Relaxed structures: P63mc ZnS(0001)A [4H polytype] on P-3m1 AgScSe2(10-10)

4 cells of ZnS(0001)A on 2 of AgScSe2(10-10), with [11-20] along [1-21-3]; the film is strained by +2.4% and +0.2% in the plane and −0.8% along its normal. The learned potential PET-MAD placed the film on the substrate, for up to three pairs of terminations. DFT then relaxed up to 6 Å on each side of the interface, with the rest of the substrate held and the rest of the film rigid, and the same atoms of each slab alone.

The interface (14 Ag, 32 S, 14 Sc, 28 Se and 32 Zn atoms), relaxed in r2SCAN+rVV10:
120
Lattice="3.8851 6.591 0 -3.8851 6.591 0 0 0 61.44" pbc="T T F"
Se -1.942 8.192 6.888
Se 1.943 8.192 6.888
Sc -0.001 2.927 8.071
Ag -0.004 6.527 8.128
Sc -0.001 9.518 8.071
Ag -0.004 13.118 8.128
Se -1.944 4.685 8.983
Se 1.941 4.685 8.983
Se 0 1.694 10.367
Se 0 8.285 10.367
Ag -1.945 6.482 11.306
Ag 1.94 6.482 11.306
Sc -1.943 9.883 11.367
Sc 1.942 9.883 11.367
Se 0 4.833 12.479
Se 0 11.424 12.479
Se -1.942 8.349 13.601
Se 1.942 8.349 13.601
Ag 0 0 14.723
Sc 0 3.295 14.723
Ag 0 6.591 14.723
Sc 0 9.886 14.723
Se -1.942 4.833 15.844
Se 1.942 4.833 15.844
Se 0 1.758 16.966
Se 0 8.349 16.966
Sc -1.942 3.295 18.087
Sc 1.943 3.295 18.087
Ag -1.942 6.591 18.087
Ag 1.942 6.591 18.087
Se 0 4.833 19.209
Se 0 11.424 19.209
Se -1.942 8.349 20.33
Se 1.942 8.349 20.33
Ag 0 0 21.452
Sc 0 3.295 21.452
Ag 0 6.591 21.452
Sc 0 9.886 21.452
Se -1.942 4.833 22.573
Se 1.942 4.833 22.573
Se 0 1.758 23.695
Se 0 8.349 23.695
Ag 2.075 6.49 24.797
Sc -1.905 9.851 24.82
Sc 1.908 9.859 24.793
Ag -2.131 6.474 24.87
Se -0.001 4.845 25.98
Se -0.003 11.266 26.117
Se 2.024 8.248 26.931
Se -2.082 8.242 26.969
Sc -0.077 3.238 28.014
Ag 1.928 5.879 28.164
Sc -0.02 9.418 28.287
Ag -1.105 6.448 28.599
Se -2.011 4.295 29.565
Se 1.857 3.827 29.73
S 0.636 7.619 29.883
Zn -1.861 4.248 31.961
Zn 0.037 7.526 32.028
Zn 1.91 4.274 32.081
Zn 0.013 0.958 32.605
S 0.025 11.882 32.82
S 0.005 5.34 32.865
S -1.886 8.62 32.878
S 1.965 8.676 32.913
Zn 0.027 5.312 35.182
Zn -1.892 8.596 35.212
Zn 1.981 8.632 35.232
Zn 0.023 11.887 35.174
S -1.921 6.379 35.947
S 1.975 6.396 35.941
S 0.053 3.103 35.96
S 0.031 9.692 35.958
Zn 0.035 3.118 38.284
Zn -1.908 6.413 38.284
Zn 1.977 6.413 38.284
Zn 0.035 9.709 38.284
S 0.035 5.331 39.038
S -1.908 8.627 39.038
S 1.977 8.627 39.038
S 0.035 11.922 39.038
Zn 0.034 5.328 41.366
Zn -1.909 8.624 41.366
Zn 1.976 8.624 41.366
Zn 0.034 11.919 41.366
S 0.033 0.952 42.116
S -1.909 4.247 42.116
S 1.976 4.247 42.116
S 0.033 7.543 42.116
Zn 0.033 0.94 44.451
Zn -1.91 4.236 44.451
Zn 1.975 4.236 44.451
Zn 0.033 7.531 44.451
S 0.033 5.318 45.204
S -1.91 8.614 45.204
S 1.975 8.614 45.204
S 0.033 11.909 45.204
Zn 0.034 5.321 47.531
Zn -1.909 8.616 47.531
Zn 1.976 8.616 47.531
Zn 0.034 11.912 47.531
S 0.033 3.106 48.281
S -1.909 6.402 48.281
S 1.976 6.402 48.281
S 0.034 9.697 48.281
Zn 0.031 3.12 50.601
Zn -1.928 6.403 50.62
Zn 1.992 6.404 50.619
Zn 0.031 9.727 50.62
S 0.031 11.923 51.35
S 0.032 5.349 51.373
S -1.901 8.62 51.375
S 1.96 8.62 51.374
Zn 0.027 4.896 53.644
Zn -2.326 8.863 53.636
Zn 2.383 8.863 53.637
Zn 0.027 11.925 53.701
S -1.94 4.276 54.544
S 1.995 4.277 54.54
S 0.028 0.916 54.553

The strained slab of P63mc ZnS(0001)A [4H polytype] alone (32 S and 32 Zn atoms), relaxed in r2SCAN+rVV10:
64
Lattice="3.8851 6.591 0 -3.8851 6.591 0 0 0 38.4" pbc="T T F"
S 0.032 9.696 7.166
Zn -2.172 4.076 8.597
Zn 2.237 4.074 8.594
Zn 0.031 7.767 8.596
S 0.03 5.304 9.059
Zn 0.029 0.948 9.468
S -1.922 8.591 9.67
S 1.981 8.592 9.672
S 0.03 11.926 9.669
Zn 0.028 5.292 11.504
Zn -1.924 8.584 11.982
Zn 1.982 8.583 11.984
Zn 0.028 11.902 11.981
S 0.029 3.15 12.601
S -1.853 6.341 12.599
S 1.91 6.34 12.599
S 0.028 9.673 12.651
Zn 0.028 3.099 14.945
Zn -1.914 6.395 14.945
Zn 1.971 6.395 14.945
Zn 0.028 9.691 14.945
S 0.028 5.313 15.698
S -1.914 8.608 15.698
S 1.971 8.608 15.698
S 0.028 11.904 15.698
Zn 0.027 5.31 18.027
Zn -1.915 8.605 18.027
Zn 1.97 8.605 18.027
Zn 0.027 11.901 18.027
S 0.027 0.934 18.777
S -1.915 4.229 18.777
S 1.97 4.229 18.777
S 0.027 7.525 18.777
Zn 0.026 0.922 21.111
Zn -1.916 4.217 21.111
Zn 1.969 4.218 21.111
Zn 0.026 7.513 21.111
S 0.026 5.3 21.865
S -1.916 8.595 21.865
S 1.969 8.595 21.865
S 0.026 11.891 21.865
Zn 0.027 5.303 24.192
Zn -1.915 8.598 24.192
Zn 1.97 8.598 24.192
Zn 0.027 11.894 24.192
S 0.027 3.088 24.942
S -1.915 6.383 24.942
S 1.97 6.383 24.942
S 0.027 9.679 24.942
Zn 0.024 3.102 27.262
Zn -1.935 6.385 27.28
Zn 1.986 6.386 27.28
Zn 0.025 9.709 27.281
S 0.026 5.331 28.034
S -1.907 8.602 28.036
S 1.954 8.602 28.035
S 0.024 11.905 28.01
Zn 0.021 4.878 30.305
Zn -2.332 8.845 30.297
Zn 2.376 8.845 30.298
Zn 0.021 11.907 30.362
S 0.022 0.897 31.213
S -1.947 4.258 31.204
S 1.988 4.259 31.201

The interface (14 Ag, 32 S, 14 Sc, 28 Se and 32 Zn atoms), relaxed in r2SCAN+rVV10:
120
Lattice="3.8851 6.591 0 -3.8851 6.591 0 0 0 61.44" pbc="T T F"
Se -1.942 8.192 6.878
Se 1.943 8.192 6.878
Sc -0.001 2.927 8.061
Ag -0.004 6.527 8.118
Sc -0.001 9.518 8.061
Ag -0.004 13.118 8.118
Se -1.944 4.685 8.973
Se 1.941 4.685 8.973
Se 0 1.694 10.357
Se 0 8.285 10.357
Ag -1.945 6.482 11.296
Ag 1.94 6.482 11.296
Sc -1.943 9.883 11.357
Sc 1.942 9.883 11.357
Se 0 4.833 12.47
Se 0 11.424 12.47
Se -1.942 8.349 13.591
Se 1.942 8.349 13.591
Ag 0 0 14.713
Sc 0 3.295 14.713
Ag 0 6.591 14.713
Sc 0 9.886 14.713
Se -1.942 4.833 15.834
Se 1.942 4.833 15.834
Se 0 1.758 16.956
Se 0 8.349 16.956
Sc -1.942 3.295 18.077
Sc 1.943 3.295 18.077
Ag -1.942 6.591 18.077
Ag 1.942 6.591 18.077
Se 0 4.833 19.199
Se 0 11.424 19.199
Se -1.942 8.349 20.32
Se 1.942 8.349 20.32
Ag 0 0 21.442
Sc 0 3.295 21.442
Ag 0 6.591 21.442
Sc 0 9.886 21.442
Se -1.942 4.833 22.563
Se 1.942 4.833 22.563
Se 0 1.758 23.685
Se 0 8.349 23.685
Sc -1.902 3.253 24.813
Sc 1.911 3.262 24.786
Ag -1.819 6.482 24.78
Ag 1.735 6.462 24.855
Se 0.001 11.425 25.978
Se -0.001 4.663 26.116
Se -1.849 8.228 26.914
Se 1.816 8.225 26.954
Sc -0.065 9.804 28.005
Ag -1.902 5.852 28.164
Sc -0.004 2.797 28.28
Ag 2.831 6.391 28.53
Se 1.888 4.27 29.555
Se -2.011 3.79 29.722
S -3.233 7.576 29.859
Zn 2.056 4.193 31.948
Zn 0.07 0.878 32.007
Zn -1.94 4.217 32.075
Zn 0.051 7.49 32.631
S 0.059 5.228 32.818
S -1.89 8.621 32.898
S 2.04 8.565 32.871
S 0.038 11.877 32.855
Zn 0.058 5.254 35.174
Zn -1.878 8.611 35.221
Zn 2.038 8.576 35.209
Zn 0.061 11.876 35.172
S -1.884 4.201 35.949
S 0.071 7.488 35.938
S 0.082 0.903 35.959
S 2.007 4.224 35.962
Zn 0.069 0.921 38.28
Zn -1.874 4.216 38.28
Zn 2.011 4.216 38.28
Zn 0.069 7.512 38.28
S 0.069 3.135 39.03
S -1.874 6.431 39.03
S 2.011 6.431 39.03
S 0.069 9.726 39.03
Zn 0.068 3.124 41.365
Zn -1.875 6.419 41.365
Zn 2.01 6.419 41.365
Zn 0.068 9.715 41.365
S 0.068 0.911 42.118
S -1.875 4.206 42.118
S 2.01 4.206 42.118
S 0.068 7.502 42.118
Zn 0.069 0.913 44.445
Zn -1.874 4.209 44.445
Zn 2.011 4.209 44.445
Zn 0.069 7.504 44.445
S 0.069 5.29 45.195
S -1.874 8.585 45.195
S 2.011 8.585 45.195
S 0.069 11.881 45.195
Zn 0.07 5.301 47.531
Zn -1.872 8.597 47.531
Zn 2.012 8.597 47.531
Zn 0.07 11.892 47.531
S 0.07 0.924 48.284
S -1.873 4.219 48.284
S 2.012 4.219 48.284
S 0.07 7.515 48.284
Zn 0.064 0.927 50.629
Zn -1.892 4.215 50.612
Zn 2.021 4.216 50.613
Zn 0.065 7.536 50.611
S 0.065 9.734 51.335
S 0.064 3.14 51.371
S -1.878 6.439 51.374
S 2.007 6.44 51.375
Zn -1.473 6.186 53.642
Zn 1.595 6.186 53.643
Zn 0.061 3.562 53.652
Zn 0.062 9.71 53.693
S -1.907 4.18 54.546
S 2.032 4.18 54.546
S 0.061 7.54 54.561

The strained slab of P63mc ZnS(0001)A [4H polytype] alone (32 S and 32 Zn atoms), relaxed in r2SCAN+rVV10:
64
Lattice="3.8851 6.591 0 -3.8851 6.591 0 0 0 38.4" pbc="T T F"
S 0.078 3.03 7.151
Zn 0.075 1.105 8.582
Zn -1.6 3.999 8.581
Zn 1.755 4.001 8.585
S 0.075 11.825 9.051
Zn 0.073 7.464 9.504
S 0.075 5.255 9.666
S -1.862 8.521 9.668
S 2.01 8.52 9.665
Zn 0.073 11.85 11.493
Zn 0.073 5.217 11.982
Zn -1.903 8.572 11.982
Zn 2.049 8.573 11.98
S 0.072 0.809 12.604
S -1.931 4.212 12.602
S 2.077 4.213 12.603
S 0.073 7.471 12.662
Zn 0.073 0.892 14.946
Zn -1.87 4.188 14.946
Zn 2.015 4.188 14.946
Zn 0.073 7.483 14.946
S 0.073 3.107 15.696
S -1.87 6.402 15.696
S 2.015 6.402 15.696
S 0.073 9.698 15.696
Zn 0.072 3.095 18.031
Zn -1.87 6.391 18.031
Zn 2.015 6.391 18.031
Zn 0.072 9.686 18.031
S 0.072 0.882 18.784
S -1.87 4.178 18.784
S 2.015 4.178 18.784
S 0.072 7.473 18.784
Zn 0.073 0.885 21.111
Zn -1.87 4.18 21.111
Zn 2.015 4.18 21.111
Zn 0.073 7.476 21.111
S 0.073 5.261 21.861
S -1.87 8.557 21.861
S 2.015 8.557 21.861
S 0.073 11.852 21.861
Zn 0.074 5.273 24.196
Zn -1.868 8.568 24.196
Zn 2.017 8.568 24.196
Zn 0.074 11.864 24.196
S 0.074 0.895 24.95
S -1.868 4.19 24.95
S 2.017 4.19 24.95
S 0.074 7.486 24.95
Zn 0.068 0.898 27.294
Zn -1.888 4.187 27.278
Zn 2.025 4.188 27.279
Zn 0.069 7.507 27.277
S 0.068 3.112 28.037
S -1.874 6.41 28.04
S 2.011 6.411 28.041
S 0.069 9.705 28.001
Zn 0.065 3.534 30.318
Zn -1.468 6.157 30.308
Zn 1.6 6.158 30.309
Zn 0.066 9.681 30.359
S -1.903 4.151 31.212
S 2.036 4.152 31.211
S 0.065 7.512 31.227
